Relaxed structures from a DFT study of Cl at the coincidence interface of Mo(110) with TiN(001)

They can include metastable forms and reference structures, such as a clean host or a free molecule. Learned potentials proposed many of the starting structures, and made any amorphous part.

A slab (ClMo70N40Ti40), relaxed in r2SCAN with the first 32 atoms held:
151
Lattice="8.1857 0 0 1.819 10.29 0 0 0 33.25" pbc="T T F"
N 4.089 0.005 12.863
N 6.086 2.062 12.922
N 3.911 8.238 12.922
N 8.182 0.005 13.041
Ti 6.168 0.064 13.035
Ti 4.034 2.011 12.991
Ti 6.02 4.098 13.034
Ti 3.977 6.202 13.034
Ti 5.963 8.289 12.991
Ti 3.829 10.236 13.035
N 2.019 2.01 13.082
Ti 8.172 2.113 13.133
N 4.009 4.092 13.115
N 8.086 4.113 13.121
Ti 1.993 4.152 13.093
Ti 8.005 6.148 13.093
N 1.911 6.187 13.121
N 5.988 6.208 13.115
Ti 1.825 8.187 13.133
N 7.979 8.29 13.082
Mo 4.084 3.924 15.32
Mo 5.913 6.376 15.32
Mo 2.296 1.404 15.428
Mo 7.701 8.896 15.428
Mo 7.676 1.217 15.636
Mo 5.024 1.285 15.592
Mo 6.889 3.854 15.612
Mo 3.108 6.446 15.612
Mo 4.973 9.015 15.592
Mo 2.321 9.083 15.636
Mo 1.295 3.851 15.683
Mo 8.702 6.449 15.683
N 2.042 0.005 6.499
N 6.135 0.005 6.499
N 4.043 2.067 6.505
N 8.137 2.067 6.51
N 1.952 4.123 6.532
N 6.045 4.124 6.524
N 3.952 6.176 6.524
N 8.045 6.177 6.532
N 1.859 8.233 6.51
N 5.953 8.233 6.506
Ti 4.088 0.005 6.669
Ti 8.181 0.005 6.69
Ti 1.997 2.068 6.703
Ti 6.091 2.069 6.686
Ti 3.998 4.125 6.713
Ti 8.09 4.125 6.715
Ti 1.906 6.175 6.715
Ti 5.999 6.175 6.713
Ti 3.906 8.23 6.686
Ti 8 8.232 6.703
Ti 2.038 0.005 8.713
N 4.089 0.005 8.677
Ti 6.139 0.005 8.713
N 8.181 0.005 8.716
N 1.996 2.065 8.736
Ti 4.041 2.066 8.723
N 6.091 2.065 8.701
Ti 8.139 2.064 8.722
Ti 1.952 4.121 8.746
Ti 6.044 4.125 8.739
N 8.091 4.122 8.747
N 1.905 6.178 8.747
Ti 3.953 6.175 8.739
Ti 8.044 6.179 8.747
Ti 1.857 8.236 8.722
N 3.905 8.235 8.701
Ti 5.955 8.234 8.723
N 8 8.235 8.736
N 3.997 4.122 8.752
N 5.999 6.178 8.752
Ti 4.089 0.005 10.831
Ti 6.102 2.06 10.843
Ti 3.895 8.24 10.843
N 2.038 0.005 10.872
N 6.14 0.005 10.872
Ti 8.182 0.005 10.861
Ti 1.989 2.057 10.88
N 4.041 2.064 10.872
N 8.141 2.062 10.905
N 1.95 4.12 10.932
Ti 3.994 4.117 10.908
N 6.046 4.124 10.903
Ti 8.097 4.114 10.885
Ti 1.899 6.186 10.885
N 3.95 6.176 10.903
Ti 6.002 6.183 10.91
N 8.046 6.18 10.932
N 1.856 8.238 10.905
N 5.955 8.236 10.872
Ti 8.008 8.243 10.88
Mo 4.09 0.003 17.673
Mo 3.179 2.603 17.726
Mo 5.882 2.582 17.714
Mo 4.999 5.15 17.711
Mo 4.118 7.717 17.711
Mo 6.823 7.696 17.732
Mo 1.369 0.046 17.779
Mo 0.459 2.552 17.788
Mo 2.3 5.144 17.771
Mo 7.697 5.159 17.771
Mo 9.541 7.75 17.787
Mo 8.633 10.254 17.777
Mo 2.292 1.284 19.968
Mo 4.998 1.296 19.97
Mo 7.711 1.295 19.983
Mo 1.362 3.861 19.978
Mo 4.098 3.865 19.972
Mo 6.817 3.872 19.968
Mo 3.186 6.438 19.975
Mo 5.896 6.446 19.976
Mo 8.646 6.436 19.987
Mo 2.292 9.003 19.986
Mo 5.006 9.006 19.979
Mo 7.711 9.013 19.975
Mo 1.354 0.013 22.2
Mo 6.819 0.003 22.2
Mo 3.18 2.577 22.206
Mo 5.896 2.565 22.198
Mo 8.64 2.587 22.198
Mo 2.286 5.17 22.207
Mo 5.008 5.157 22.208
Mo 7.726 5.153 22.199
Mo 1.368 7.731 22.211
Mo 4.109 7.735 22.237
Mo 6.835 7.715 22.204
Mo 5.898 10.283 22.225
Mo 2.286 1.272 24.443
Mo 7.719 1.305 24.402
Mo 1.358 3.869 24.432
Mo 4.079 3.851 24.402
Mo 8.655 6.428 24.434
Mo 2.296 8.998 24.442
Mo 5.017 9.004 24.418
Mo 7.729 9.047 24.415
Mo 4.989 1.296 24.453
Mo 6.807 3.879 24.454
Mo 3.211 6.428 24.465
Mo 5.899 6.455 24.461
Mo 3.194 2.609 26.51
Mo 5.912 2.656 26.512
Mo 2.29 5.064 26.525
Mo 9.465 7.733 26.549
Mo 8.731 10.282 26.545
Mo 1.147 0.137 26.585
Mo 0.471 2.529 26.569
Mo 4.976 5.121 26.596
Mo 7.764 5.138 26.605
Mo 7.067 7.646 26.6
Cl 6.272 6.154 28.498

A slab (ClMo70N40Ti40), relaxed in r2SCAN with the first 32 atoms held:
151
Lattice="8.1857 0 0 1.819 10.29 0 0 0 33.25" pbc="T T F"
N 4.089 0.005 12.863
N 6.086 2.062 12.922
N 3.911 8.238 12.922
N 8.182 0.005 13.041
Ti 6.168 0.064 13.035
Ti 4.034 2.011 12.991
Ti 6.02 4.098 13.034
Ti 3.977 6.202 13.034
Ti 5.963 8.289 12.991
Ti 3.829 10.236 13.035
N 2.019 2.01 13.082
Ti 8.172 2.113 13.133
N 4.009 4.092 13.115
N 8.086 4.113 13.121
Ti 1.993 4.152 13.093
Ti 8.005 6.148 13.093
N 1.911 6.187 13.121
N 5.988 6.208 13.115
Ti 1.825 8.187 13.133
N 7.979 8.29 13.082
Mo 4.084 3.924 15.32
Mo 5.913 6.376 15.32
Mo 2.296 1.404 15.428
Mo 7.701 8.896 15.428
Mo 7.676 1.217 15.636
Mo 5.024 1.285 15.592
Mo 6.889 3.854 15.612
Mo 3.108 6.446 15.612
Mo 4.973 9.015 15.592
Mo 2.321 9.083 15.636
Mo 1.295 3.851 15.683
Mo 8.702 6.449 15.683
N 2.042 0.005 6.498
N 6.136 0.005 6.498
N 4.043 2.067 6.505
N 8.138 2.067 6.509
N 1.952 4.123 6.532
N 6.045 4.124 6.524
N 3.952 6.176 6.524
N 8.045 6.177 6.532
N 1.859 8.233 6.509
N 5.954 8.233 6.505
Ti 4.089 0.005 6.669
Ti 8.182 0.005 6.69
Ti 1.997 2.068 6.703
Ti 6.091 2.07 6.685
Ti 3.998 4.125 6.712
Ti 8.091 4.125 6.714
Ti 1.906 6.175 6.714
Ti 5.999 6.176 6.712
Ti 3.906 8.23 6.685
Ti 8 8.232 6.703
Ti 2.038 0.005 8.713
N 4.089 0.005 8.676
Ti 6.14 0.005 8.713
N 8.182 0.005 8.716
N 1.997 2.065 8.735
Ti 4.042 2.066 8.722
N 6.092 2.065 8.701
Ti 8.14 2.064 8.722
Ti 1.952 4.121 8.746
Ti 6.044 4.125 8.739
N 8.091 4.122 8.747
N 1.906 6.178 8.747
Ti 3.953 6.175 8.739
Ti 8.045 6.179 8.746
Ti 1.857 8.236 8.722
N 3.905 8.235 8.701
Ti 5.955 8.234 8.722
N 8.001 8.235 8.735
N 3.998 4.122 8.752
N 5.999 6.178 8.752
Ti 4.089 0.005 10.831
Ti 6.102 2.06 10.843
Ti 3.895 8.24 10.843
N 2.038 0.005 10.872
N 6.14 0.005 10.871
Ti 8.182 0.005 10.861
Ti 1.989 2.057 10.879
N 4.042 2.064 10.872
N 8.141 2.062 10.904
N 1.95 4.12 10.932
Ti 3.994 4.117 10.908
N 6.047 4.125 10.903
Ti 8.098 4.114 10.885
Ti 1.899 6.186 10.885
N 3.951 6.176 10.903
Ti 6.003 6.183 10.91
N 8.047 6.18 10.932
N 1.856 8.238 10.904
N 5.956 8.236 10.872
Ti 8.008 8.243 10.879
Mo 4.09 0.002 17.675
Mo 3.178 2.599 17.727
Mo 5.882 2.578 17.715
Mo 4.998 5.146 17.71
Mo 4.116 7.716 17.71
Mo 6.821 7.693 17.732
Mo 1.367 0.043 17.78
Mo 0.458 2.548 17.789
Mo 2.3 5.139 17.77
Mo 7.697 5.155 17.77
Mo 9.539 7.747 17.786
Mo 8.631 10.251 17.776
Mo 2.292 1.281 19.972
Mo 5 1.289 19.973
Mo 7.709 1.292 19.985
Mo 1.36 3.855 19.977
Mo 4.1 3.857 19.973
Mo 6.815 3.862 19.969
Mo 3.186 6.432 19.971
Mo 5.898 6.441 19.968
Mo 8.644 6.431 19.986
Mo 2.286 9.004 19.986
Mo 5.004 9.005 19.976
Mo 7.708 9.013 19.975
Mo 1.352 0.006 22.194
Mo 6.814 -0.001 22.222
Mo 3.182 2.566 22.207
Mo 5.897 2.555 22.219
Mo 8.638 2.573 22.201
Mo 5.006 5.149 22.203
Mo 7.721 5.143 22.19
Mo 2.284 5.156 22.2
Mo 4.107 7.728 22.215
Mo 6.829 7.714 22.197
Mo 9.545 7.721 22.201
Mo 5.905 10.277 22.229
Mo 2.294 1.275 24.426
Mo 7.719 1.297 24.445
Mo 1.368 3.858 24.43
Mo 4.088 3.868 24.416
Mo 6.817 3.854 24.445
Mo 8.652 6.424 24.403
Mo 5.893 6.456 24.43
Mo 2.294 8.979 24.406
Mo 5.002 9.002 24.414
Mo 4.999 1.288 24.506
Mo 3.187 6.436 24.453
Mo 7.723 9.013 24.463
Mo 1.272 0.022 26.505
Mo 3.14 2.64 26.547
Mo 2.247 5.064 26.514
Mo 5.019 5.126 26.524
Mo 7.699 5.209 26.547
Mo 0.538 2.481 26.607
Mo 5.809 2.731 26.583
Mo 7.036 7.598 26.586
Mo 9.468 7.723 26.582
Mo 8.871 10.185 26.629
Cl 6.964 1.643 28.492

A slab (ClMo70N40Ti40), relaxed in r2SCAN with the first 32 atoms held:
151
Lattice="8.1857 0 0 1.819 10.29 0 0 0 33.25" pbc="T T F"
N 4.089 0.005 12.863
N 6.086 2.062 12.922
N 3.911 8.238 12.922
N 8.182 0.005 13.041
Ti 6.168 0.064 13.035
Ti 4.034 2.011 12.991
Ti 6.02 4.098 13.034
Ti 3.977 6.202 13.034
Ti 5.963 8.289 12.991
Ti 3.829 10.236 13.035
N 2.019 2.01 13.082
Ti 8.172 2.113 13.133
N 4.009 4.092 13.115
N 8.086 4.113 13.121
Ti 1.993 4.152 13.093
Ti 8.005 6.148 13.093
N 1.911 6.187 13.121
N 5.988 6.208 13.115
Ti 1.825 8.187 13.133
N 7.979 8.29 13.082
Mo 4.084 3.924 15.32
Mo 5.913 6.376 15.32
Mo 2.296 1.404 15.428
Mo 7.701 8.896 15.428
Mo 7.676 1.217 15.636
Mo 5.024 1.285 15.592
Mo 6.889 3.854 15.612
Mo 3.108 6.446 15.612
Mo 4.973 9.015 15.592
Mo 2.321 9.083 15.636
Mo 1.295 3.851 15.683
Mo 8.702 6.449 15.683
N 2.042 0.005 6.498
N 6.136 0.005 6.498
N 4.043 2.067 6.505
N 8.138 2.067 6.509
N 1.952 4.123 6.532
N 6.045 4.124 6.524
N 3.952 6.176 6.524
N 8.045 6.177 6.532
N 1.859 8.233 6.509
N 5.954 8.233 6.505
Ti 4.089 0.005 6.669
Ti 8.182 0.005 6.69
Ti 1.997 2.068 6.703
Ti 6.091 2.069 6.685
Ti 3.998 4.125 6.712
Ti 8.091 4.125 6.714
Ti 1.906 6.175 6.714
Ti 5.999 6.176 6.712
Ti 3.906 8.23 6.685
Ti 8 8.232 6.703
Ti 2.038 0.005 8.713
N 4.089 0.005 8.676
Ti 6.14 0.005 8.713
N 8.182 0.005 8.716
N 1.997 2.065 8.735
Ti 4.042 2.066 8.722
N 6.092 2.065 8.701
Ti 8.14 2.064 8.722
Ti 1.952 4.121 8.746
Ti 6.044 4.125 8.739
N 8.091 4.122 8.747
N 1.906 6.178 8.747
Ti 3.953 6.175 8.739
Ti 8.045 6.179 8.746
Ti 1.857 8.236 8.722
N 3.905 8.235 8.7
Ti 5.955 8.234 8.722
N 8.001 8.235 8.735
N 3.998 4.122 8.751
N 5.999 6.178 8.752
Ti 4.089 0.005 10.831
Ti 6.102 2.06 10.843
Ti 3.895 8.24 10.843
N 2.038 0.005 10.871
N 6.14 0.005 10.871
Ti 8.182 0.005 10.861
Ti 1.989 2.057 10.879
N 4.042 2.064 10.872
N 8.141 2.062 10.904
N 1.95 4.12 10.932
Ti 3.994 4.117 10.908
N 6.047 4.125 10.903
Ti 8.098 4.114 10.885
Ti 1.899 6.187 10.885
N 3.951 6.176 10.903
Ti 6.003 6.183 10.91
N 8.047 6.18 10.932
N 1.856 8.238 10.904
N 5.955 8.236 10.872
Ti 8.008 8.243 10.879
Mo 4.088 0.004 17.673
Mo 3.177 2.602 17.727
Mo 5.88 2.581 17.716
Mo 4.997 5.149 17.713
Mo 4.116 7.717 17.713
Mo 6.821 7.696 17.731
Mo 1.366 0.043 17.779
Mo 0.459 2.552 17.789
Mo 2.299 5.143 17.77
Mo 7.693 5.157 17.771
Mo 9.537 7.746 17.787
Mo 8.631 10.254 17.775
Mo 2.291 1.285 19.971
Mo 4.996 1.292 19.972
Mo 7.707 1.294 19.984
Mo 1.358 3.857 19.978
Mo 4.093 3.863 19.974
Mo 6.815 3.867 19.97
Mo 3.181 6.434 19.976
Mo 5.892 6.441 19.977
Mo 8.644 6.432 19.988
Mo 2.286 9.005 19.986
Mo 5.001 9.005 19.977
Mo 7.703 9.009 19.971
Mo 1.348 0.007 22.196
Mo 3.171 2.573 22.212
Mo 5.886 2.567 22.203
Mo 8.639 2.577 22.2
Mo 7.722 5.144 22.198
Mo 2.286 5.162 22.216
Mo 5.005 5.153 22.203
Mo 4.101 7.735 22.23
Mo 6.827 7.713 22.2
Mo 9.543 7.724 22.205
Mo 5.892 10.283 22.231
Mo 8.635 10.288 22.207
Mo 7.689 1.288 24.384
Mo 1.364 3.854 24.448
Mo 4.079 3.866 24.449
Mo 6.821 3.85 24.435
Mo 5.889 6.447 24.446
Mo 8.654 6.427 24.42
Mo 3.185 6.461 24.45
Mo 2.284 9.003 24.439
Mo 4.999 9.009 24.41
Mo 7.707 9.015 24.434
Mo 2.282 1.28 24.462
Mo 4.983 1.282 24.456
Mo 3.26 2.587 26.538
Mo 5.936 2.646 26.52
Mo 2.221 5.093 26.542
Mo 4.994 5.125 26.518
Mo 8.716 10.281 26.537
Mo 1.138 0.089 26.553
Mo 0.472 2.521 26.615
Mo 7.641 5.226 26.578
Mo 7.021 7.607 26.593
Mo 9.438 7.716 26.57
Cl 1.923 3.442 28.527

A slab (ClMo70N40Ti40), relaxed in r2SCAN with the first 32 atoms held:
151
Lattice="8.1857 0 0 1.819 10.29 0 0 0 33.25" pbc="T T F"
N 4.089 0.005 12.863
N 6.086 2.062 12.922
N 3.911 8.238 12.922
N 8.182 0.005 13.041
Ti 6.168 0.064 13.035
Ti 4.034 2.011 12.991
Ti 6.02 4.098 13.034
Ti 3.977 6.202 13.034
Ti 5.963 8.289 12.991
Ti 3.829 10.236 13.035
N 2.019 2.01 13.082
Ti 8.172 2.113 13.133
N 4.009 4.092 13.115
N 8.086 4.113 13.121
Ti 1.993 4.152 13.093
Ti 8.005 6.148 13.093
N 1.911 6.187 13.121
N 5.988 6.208 13.115
Ti 1.825 8.187 13.133
N 7.979 8.29 13.082
Mo 4.084 3.924 15.32
Mo 5.913 6.376 15.32
Mo 2.296 1.404 15.428
Mo 7.701 8.896 15.428
Mo 7.676 1.217 15.636
Mo 5.024 1.285 15.592
Mo 6.889 3.854 15.612
Mo 3.108 6.446 15.612
Mo 4.973 9.015 15.592
Mo 2.321 9.083 15.636
Mo 1.295 3.851 15.683
Mo 8.702 6.449 15.683
Cl 8.095 4.135 4.056
Ti 8.091 4.125 6.387
N 2.042 0.004 6.506
N 6.137 0.005 6.508
N 4.044 2.068 6.513
N 3.953 6.173 6.531
N 1.858 8.231 6.517
N 5.955 8.234 6.513
N 8.138 2.061 6.563
N 1.955 4.122 6.586
N 6.042 4.123 6.578
N 8.045 6.181 6.587
Ti 4.087 0.008 6.667
Ti 1.995 2.072 6.699
Ti 6.093 2.072 6.682
Ti 3.998 4.124 6.719
Ti 1.904 6.171 6.709
Ti 6.003 6.171 6.709
Ti 3.908 8.227 6.682
Ti 7.998 8.238 6.706
Ti 10.003 10.288 6.693
Ti 2.035 0.005 8.711
N 4.09 0.007 8.675
Ti 6.143 0.009 8.712
N 8.181 0.01 8.716
N 1.997 2.066 8.731
Ti 4.042 2.071 8.722
N 6.091 2.066 8.7
Ti 8.138 2.087 8.721
Ti 1.926 4.121 8.747
N 3.998 4.122 8.749
Ti 6.072 4.123 8.741
N 8.092 4.122 8.729
N 1.907 6.176 8.744
Ti 3.954 6.169 8.738
N 6 6.176 8.748
Ti 8.046 6.155 8.746
Ti 1.855 8.233 8.72
N 3.906 8.233 8.699
Ti 5.959 8.233 8.72
N 8.002 8.23 8.734
Ti 4.088 0.006 10.828
Ti 6.104 2.06 10.84
Ti 3.896 8.238 10.841
N 2.038 0.005 10.871
N 6.14 0.005 10.872
Ti 8.183 0.004 10.859
Ti 1.987 2.058 10.872
N 4.041 2.064 10.873
N 8.141 2.063 10.906
N 1.949 4.121 10.937
Ti 3.995 4.117 10.903
N 6.05 4.124 10.908
Ti 8.099 4.113 10.927
Ti 1.899 6.186 10.88
N 3.951 6.175 10.903
Ti 6.005 6.182 10.902
N 8.047 6.178 10.933
N 1.857 8.237 10.904
N 5.956 8.236 10.871
Ti 8.008 8.243 10.876
Mo 4.089 0.006 17.676
Mo 3.176 2.601 17.727
Mo 5.879 2.581 17.711
Mo 4.998 5.151 17.71
Mo 4.118 7.722 17.711
Mo 6.82 7.702 17.727
Mo 1.367 0.046 17.778
Mo 0.459 2.552 17.789
Mo 2.303 5.144 17.767
Mo 7.693 5.158 17.767
Mo 9.537 7.75 17.789
Mo 8.63 10.257 17.778
Mo 2.294 1.283 19.976
Mo 4.994 1.296 19.977
Mo 7.707 1.292 19.986
Mo 1.357 3.859 19.975
Mo 4.102 3.862 19.971
Mo 6.817 3.867 19.972
Mo 3.18 6.437 19.972
Mo 5.895 6.443 19.971
Mo 8.64 6.446 19.975
Mo 2.29 9.012 19.986
Mo 5.003 9.008 19.978
Mo 7.703 9.021 19.976
Mo 1.355 0.013 22.209
Mo 4.089 0.008 22.249
Mo 6.823 0.003 22.209
Mo 0.462 2.58 22.198
Mo 3.175 2.587 22.209
Mo 5.884 2.559 22.21
Mo 7.719 5.141 22.183
Mo 2.278 5.165 22.183
Mo 4.999 5.153 22.194
Mo 4.114 7.747 22.21
Mo 6.822 7.718 22.209
Mo 9.536 7.726 22.198
Mo 2.283 1.275 24.447
Mo 7.693 1.317 24.428
Mo 1.34 3.87 24.418
Mo 4.106 3.859 24.435
Mo 6.825 3.879 24.382
Mo 3.172 6.428 24.382
Mo 5.892 6.447 24.436
Mo 8.658 6.437 24.418
Mo 2.305 8.99 24.428
Mo 7.715 9.031 24.447
Mo 4.991 1.316 24.472
Mo 5.006 8.99 24.472
Mo 3.045 2.581 26.508
Mo 8.611 2.618 26.514
Mo 1.389 7.689 26.514
Mo 6.955 7.727 26.508
Mo 1.167 0.111 26.578
Mo 2.333 5.093 26.559
Mo 7.666 5.214 26.559
Mo 8.833 10.195 26.576
Mo 5.408 4.021 26.748
Mo 4.588 6.291 26.749

A slab (ClMo69N40Ti40), relaxed in r2SCAN with the first 32 atoms held:
150
Lattice="8.1857 0 0 1.819 10.29 0 0 0 33.25" pbc="T T F"
N 4.089 0.005 12.863
N 6.086 2.062 12.922
N 3.911 8.238 12.922
N 8.182 0.005 13.041
Ti 6.168 0.064 13.035
Ti 4.034 2.011 12.991
Ti 6.02 4.098 13.034
Ti 3.977 6.202 13.034
Ti 5.963 8.289 12.991
Ti 3.829 10.236 13.035
N 2.019 2.01 13.082
Ti 8.172 2.113 13.133
N 4.009 4.092 13.115
N 8.086 4.113 13.121
Ti 1.993 4.152 13.093
Ti 8.005 6.148 13.093
N 1.911 6.187 13.121
N 5.988 6.208 13.115
Ti 1.825 8.187 13.133
N 7.979 8.29 13.082
Mo 4.084 3.924 15.32
Mo 5.913 6.376 15.32
Mo 2.296 1.404 15.428
Mo 7.701 8.896 15.428
Mo 7.676 1.217 15.636
Mo 5.024 1.285 15.592
Mo 6.889 3.854 15.612
Mo 3.108 6.446 15.612
Mo 4.973 9.015 15.592
Mo 2.321 9.083 15.636
Mo 1.295 3.851 15.683
Mo 8.702 6.449 15.683
N 2.042 0.005 6.498
N 6.136 0.005 6.498
N 4.043 2.067 6.505
N 8.138 2.067 6.51
N 1.952 4.123 6.532
N 6.045 4.124 6.524
N 3.952 6.176 6.523
N 8.045 6.177 6.532
N 1.859 8.233 6.509
N 5.954 8.233 6.505
Ti 4.089 0.005 6.669
Ti 8.182 0.005 6.69
Ti 1.997 2.068 6.703
Ti 6.091 2.069 6.686
Ti 3.998 4.125 6.712
Ti 8.091 4.125 6.714
Ti 1.906 6.175 6.714
Ti 5.999 6.175 6.712
Ti 3.906 8.23 6.685
Ti 8 8.232 6.703
Ti 2.038 0.004 8.713
N 4.089 0.005 8.677
Ti 6.14 0.005 8.713
N 8.182 0.005 8.716
N 1.997 2.065 8.735
Ti 4.042 2.066 8.722
N 6.092 2.065 8.701
Ti 8.14 2.064 8.722
Ti 1.952 4.121 8.746
Ti 6.044 4.125 8.739
N 8.091 4.122 8.747
N 1.906 6.178 8.747
Ti 3.953 6.175 8.739
Ti 8.045 6.179 8.746
Ti 1.857 8.236 8.722
N 3.905 8.235 8.701
Ti 5.955 8.234 8.722
N 8 8.235 8.735
N 3.998 4.122 8.751
N 5.999 6.178 8.752
Ti 4.089 0.005 10.83
Ti 6.102 2.06 10.843
Ti 3.895 8.24 10.843
N 2.038 0.005 10.871
N 6.14 0.005 10.871
Ti 8.182 0.005 10.862
Ti 1.989 2.057 10.878
N 4.042 2.064 10.872
N 8.141 2.062 10.904
N 1.95 4.12 10.931
Ti 3.994 4.117 10.907
N 6.046 4.125 10.903
Ti 8.098 4.114 10.885
Ti 1.899 6.186 10.885
N 3.951 6.176 10.903
Ti 6.003 6.183 10.909
N 8.047 6.18 10.931
N 1.856 8.238 10.904
N 5.956 8.236 10.872
Ti 8.008 8.243 10.88
Mo 3.175 2.601 17.727
Mo 5.876 2.577 17.71
Mo 4.996 5.147 17.71
Mo 4.114 7.714 17.713
Mo 6.819 7.693 17.734
Mo 5.906 10.289 17.673
Mo 1.367 0.042 17.778
Mo 0.454 2.549 17.792
Mo 2.296 5.141 17.769
Mo 7.693 5.154 17.77
Mo 9.537 7.745 17.787
Mo 8.63 10.25 17.776
Mo 2.282 1.27 19.967
Mo 4.996 1.285 19.968
Mo 7.705 1.29 19.975
Mo 1.355 3.85 19.979
Mo 4.088 3.85 19.967
Mo 6.804 3.869 19.97
Mo 3.178 6.425 19.978
Mo 5.89 6.436 19.974
Mo 8.637 6.426 19.983
Mo 2.278 8.997 19.988
Mo 4.998 8.999 19.978
Mo 7.703 9.001 19.98
Mo 1.335 0.011 22.199
Mo 5.888 2.546 22.197
Mo 3.181 2.564 22.201
Mo 8.631 2.573 22.188
Mo 7.716 5.139 22.192
Mo 2.273 5.162 22.201
Mo 4.998 5.153 22.212
Mo 4.102 7.733 22.225
Mo 6.83 7.702 22.204
Mo 9.547 7.717 22.213
Mo 5.884 10.272 22.23
Mo 8.622 10.28 22.215
Mo 7.693 1.286 24.421
Mo 1.36 3.849 24.412
Mo 4.066 3.832 24.384
Mo 6.797 3.864 24.447
Mo 5.864 6.423 24.433
Mo 5.018 8.977 24.371
Mo 7.711 9.011 24.432
Mo 2.247 1.26 24.456
Mo 4.965 1.279 24.476
Mo 3.189 6.414 24.477
Mo 8.604 6.44 24.457
Mo 2.292 8.968 24.455
Mo 9.521 7.686 26.417
Mo 6.921 0.025 26.511
Mo 1.151 0.114 26.548
Mo 3.163 2.63 26.519
Mo 5.893 2.658 26.496
Mo 2.316 5.074 26.526
Mo 0.459 2.588 26.573
Mo 4.985 5.113 26.594
Mo 7.793 5.147 26.551
Cl 6.362 6.059 28.359

A slab (ClMo69N40Ti40), relaxed in r2SCAN with the first 32 atoms held:
150
Lattice="8.1857 0 0 1.819 10.29 0 0 0 33.25" pbc="T T F"
N 4.089 0.005 12.863
N 6.086 2.062 12.922
N 3.911 8.238 12.922
N 8.182 0.005 13.041
Ti 6.168 0.064 13.035
Ti 4.034 2.011 12.991
Ti 6.02 4.098 13.034
Ti 3.977 6.202 13.034
Ti 5.963 8.289 12.991
Ti 3.829 10.236 13.035
N 2.019 2.01 13.082
Ti 8.172 2.113 13.133
N 4.009 4.092 13.115
N 8.086 4.113 13.121
Ti 1.993 4.152 13.093
Ti 8.005 6.148 13.093
N 1.911 6.187 13.121
N 5.988 6.208 13.115
Ti 1.825 8.187 13.133
N 7.979 8.29 13.082
Mo 4.084 3.924 15.32
Mo 5.913 6.376 15.32
Mo 2.296 1.404 15.428
Mo 7.701 8.896 15.428
Mo 7.676 1.217 15.636
Mo 5.024 1.285 15.592
Mo 6.889 3.854 15.612
Mo 3.108 6.446 15.612
Mo 4.973 9.015 15.592
Mo 2.321 9.083 15.636
Mo 1.295 3.851 15.683
Mo 8.702 6.449 15.683
N 2.042 0.005 6.498
N 6.136 0.005 6.498
N 4.043 2.067 6.505
N 8.138 2.067 6.509
N 1.952 4.123 6.532
N 6.045 4.124 6.524
N 3.952 6.176 6.524
N 8.045 6.177 6.532
N 1.859 8.233 6.509
N 5.954 8.233 6.505
Ti 4.089 0.005 6.669
Ti 8.182 0.005 6.69
Ti 1.997 2.068 6.703
Ti 6.091 2.07 6.685
Ti 3.998 4.125 6.712
Ti 8.091 4.125 6.714
Ti 1.906 6.175 6.714
Ti 5.999 6.176 6.712
Ti 3.906 8.23 6.685
Ti 8 8.232 6.703
Ti 2.038 0.005 8.713
N 4.089 0.005 8.677
Ti 6.14 0.006 8.713
N 8.182 0.005 8.716
N 1.997 2.065 8.735
Ti 4.042 2.066 8.722
N 6.092 2.065 8.701
Ti 8.14 2.064 8.722
Ti 1.952 4.121 8.746
Ti 6.044 4.125 8.739
N 8.092 4.122 8.747
N 1.906 6.178 8.747
Ti 3.953 6.175 8.739
Ti 8.045 6.179 8.746
Ti 1.857 8.236 8.722
N 3.905 8.235 8.701
Ti 5.955 8.234 8.722
N 8.001 8.235 8.735
N 3.998 4.122 8.752
N 6 6.178 8.752
Ti 4.089 0.005 10.83
Ti 6.102 2.06 10.843
Ti 3.895 8.24 10.843
N 2.038 0.005 10.872
N 6.14 0.005 10.872
Ti 8.182 0.005 10.861
Ti 1.989 2.057 10.879
N 4.042 2.064 10.872
N 8.141 2.062 10.905
N 1.95 4.12 10.932
Ti 3.994 4.117 10.909
N 6.047 4.125 10.903
Ti 8.098 4.114 10.885
Ti 1.9 6.186 10.885
N 3.951 6.176 10.903
Ti 6.003 6.183 10.909
N 8.047 6.18 10.932
N 1.856 8.238 10.905
N 5.956 8.236 10.872
Ti 8.008 8.243 10.879
Mo 4.088 0.005 17.676
Mo 3.176 2.601 17.73
Mo 5.88 2.58 17.715
Mo 4.997 5.149 17.713
Mo 4.117 7.717 17.714
Mo 6.819 7.698 17.729
Mo 1.363 0.044 17.777
Mo 0.46 2.552 17.792
Mo 2.302 5.142 17.769
Mo 7.693 5.156 17.768
Mo 9.536 7.746 17.789
Mo 8.63 10.254 17.774
Mo 2.294 1.286 19.977
Mo 4.999 1.294 19.974
Mo 7.709 1.296 19.985
Mo 1.35 3.863 19.98
Mo 4.097 3.86 19.972
Mo 6.811 3.866 19.978
Mo 3.184 6.433 19.976
Mo 5.901 6.438 19.971
Mo 8.646 6.436 19.979
Mo 2.291 9.01 19.98
Mo 4.997 9.006 19.972
Mo 7.704 9.016 19.974
Mo 1.353 0.009 22.2
Mo 4.09 0.003 22.233
Mo 3.165 2.577 22.194
Mo 5.888 2.559 22.215
Mo 8.634 2.575 22.204
Mo 7.71 5.139 22.206
Mo 2.285 5.152 22.199
Mo 4.996 5.151 22.215
Mo 4.112 7.733 22.21
Mo 6.826 7.723 22.193
Mo 9.543 7.719 22.196
Mo 8.642 10.289 22.201
Mo 2.295 1.279 24.433
Mo 4.992 1.28 24.429
Mo 7.704 1.318 24.434
Mo 4.118 3.838 24.44
Mo 1.335 3.885 24.426
Mo 8.649 6.454 24.374
Mo 2.303 8.989 24.405
Mo 5.011 9.015 24.421
Mo 7.712 9.028 24.435
Mo 6.812 3.877 24.462
Mo 3.188 6.439 24.458
Mo 5.889 6.452 24.459
Mo 4.935 5.142 26.43
Mo 1.218 0.081 26.538
Mo 3.023 2.69 26.536
Mo 2.249 5.104 26.494
Mo 0.569 2.483 26.624
Mo 7.678 5.184 26.608
Mo 6.999 7.582 26.552
Mo 9.435 7.744 26.551
Mo 8.835 10.161 26.557
Cl 7.363 3.523 28.407
